Relaxed surfaces of CoBe (Pm-3m)

Miller indices refer to the conventional cell with roughly a = 2.6 Å. A slab's termination, or an adsorbate's site, needn't be the most stable one. Unless it was free, the lattice is the bulk crystal's, which may come from another functional.

A (110) slab with C added as an adsorbate (Be20CCo20, net moment 15.9 μB), relaxed in r2SCAN with the first 24 atoms held:
41
Lattice="5.1457 3.6385 0 -5.1457 3.6385 0 0 0 21.2971" pbc="T T F"
Be -3.859 3.639 5.605
Be -1.286 3.639 5.605
Be 1.286 3.639 5.605
Be 3.859 3.639 5.605
Co -2.573 1.819 5.855
Co 0 1.819 5.855
Co 2.573 1.819 5.855
Co 0 5.458 5.855
Co 0 0 7.466
Co -2.573 3.639 7.466
Co 0 3.639 7.466
Co 2.573 3.639 7.466
Be -1.286 1.819 7.687
Be 1.286 1.819 7.687
Be -1.286 5.458 7.687
Be 1.286 5.458 7.687
Co -2.573 1.819 9.399
Co 0 1.819 9.399
Co 2.573 1.819 9.399
Be -3.859 3.639 9.399
Be -1.286 3.639 9.399
Be 1.286 3.639 9.399
Be 3.859 3.639 9.399
Co 0 5.458 9.399
Be 1.264 1.819 11.106
Be -1.286 5.458 11.053
Be 1.309 5.458 11.106
Be -1.286 1.819 11.197
Co 2.589 3.615 11.331
Co -2.557 3.662 11.331
Co -0.016 3.662 11.331
Co -0.016 7.254 11.331
Co -2.511 5.458 12.92
Co -0.062 5.458 12.92
Co 0.09 1.819 13.044
Co 2.483 5.458 13.044
Be -3.859 3.639 13.187
Be 1.286 3.639 13.187
Be -1.286 3.526 13.306
Be 3.859 3.751 13.306
C -1.286 1.819 14.062

A (110) slab with O added as an adsorbate (Be20Co20O, net moment 17 μB), relaxed in r2SCAN with the first 24 atoms held:
41
Lattice="5.1457 3.6385 0 -5.1457 3.6385 0 0 0 21.2971" pbc="T T F"
Be -3.859 3.639 5.605
Be -1.286 3.639 5.605
Be 1.286 3.639 5.605
Be 3.859 3.639 5.605
Co -2.573 1.819 5.855
Co 0 1.819 5.855
Co 2.573 1.819 5.855
Co 0 5.458 5.855
Co 0 0 7.466
Co -2.573 3.639 7.466
Co 0 3.639 7.466
Co 2.573 3.639 7.466
Be -1.286 1.819 7.687
Be 1.286 1.819 7.687
Be -1.286 5.458 7.687
Be 1.286 5.458 7.687
Co -2.573 1.819 9.399
Co 0 1.819 9.399
Co 2.573 1.819 9.399
Be -3.859 3.639 9.399
Be -1.286 3.639 9.399
Be 1.286 3.639 9.399
Be 3.859 3.639 9.399
Co 0 5.458 9.399
Be -1.235 1.889 11.14
Be 1.235 1.889 11.14
Be -1.235 5.388 11.14
Be 1.235 5.388 11.14
Co 0 0 11.301
Co -2.664 3.639 11.345
Co 0 3.639 11.276
Co 2.664 3.639 11.345
Co -2.573 1.819 12.934
Co 2.573 1.819 12.934
Co 0 1.72 13.048
Co 0 5.557 13.048
Be -1.207 3.639 13.068
Be 1.207 3.639 13.068
Be -3.751 3.639 13.501
Be 3.751 3.639 13.501
O 0 0 14.139
